Ra4SrTe5 (R-3m)

This crystal was modelled from Ba4SrTe5 (R-3m; itself a constructed crystal) by replacing Ba by Ra.

We optimised the atoms and lattice with plane-wave r2SCAN in VASP, keeping the symmetry. We then ran the hybrid HSE06 (VASP) on the result. For comparison we relaxed it with PBEsol (VASP) and the machine-learned potential PET-MAD-S 1.6.

Computing times, on virtual CPUs of a shared Intel Xeon server
Method | k-points | One run
r2SCAN (VASP) | 6×6×6 | 4.4 min on 8 CPUs
PBEsol (VASP) | 6×6×6 | 3.7 min on 4 CPUs
MVS (VASP) | 6×6×6 | 12 min on 4 CPUs
B1WC (VASP) | 3×3×3 | 7.2 min on 16 CPUs
HSE06 (VASP) | 3×3×3 | 7.8 min on 16 CPUs
PET-MAD-S 1.6 | n/a | under 1 s on 1 CPU
One run is the wall time to compute the 10-atom cell from scratch, at fixed geometry with those k-points, plus any analysis of its bands, orbitals and charges, which differs between methods.

Spin-orbit coupling is left out of the properties listed below, though the crystal holds Ra and Te.

data_Ra4SrTe5
_symmetry_space_group_name_H-M 'R-3m'
_symmetry_Int_Tables_number 166
_cell_length_a 5.055
_cell_length_b 5.055
_cell_length_c 62.067
_cell_angle_alpha 90
_cell_angle_beta 90
_cell_angle_gamma 120
loop_
_atom_site_label
_atom_site_fract_x
_atom_site_fract_y
_atom_site_fract_z
Sr1 0 0 0
Te1 0 0 0.5
Te2 0 0 0.098
Te3 0 0 0.304
Ra1 0 0 0.201
Ra2 0 0 0.397

Ra has 6 Te at 3.61 to 3.62 Å; Sr has 6 Te at 3.44 Å.

At 0 K, PET-MAD-S 1.6 finds no imaginary vibration in a supercell of 40 atoms.

Band gap (eV): r2SCAN gives 2.18, HSE06 gives 2.52, PBEsol gives 1.63
Formation energy (eV/atom): r2SCAN gives −2.001, PBEsol gives −1.660, PET-MAD-S 1.6 gives −1.889
Volume per atom (Å³): r2SCAN gives 45.79, PBEsol gives 43.61, PET-MAD-S 1.6 gives 45.65
Bulk modulus (GPa): PET-MAD-S 1.6 gives 26
Harmonic-mean electron mass (m_e): r2SCAN gives 0.395, PBEsol gives 0.372
Harmonic-mean hole mass (m_e): r2SCAN gives 0.44, PBEsol gives 0.37

In r2SCAN the gap is indirect; the valence edge is mainly Te p; the conduction edge is mainly Ra d.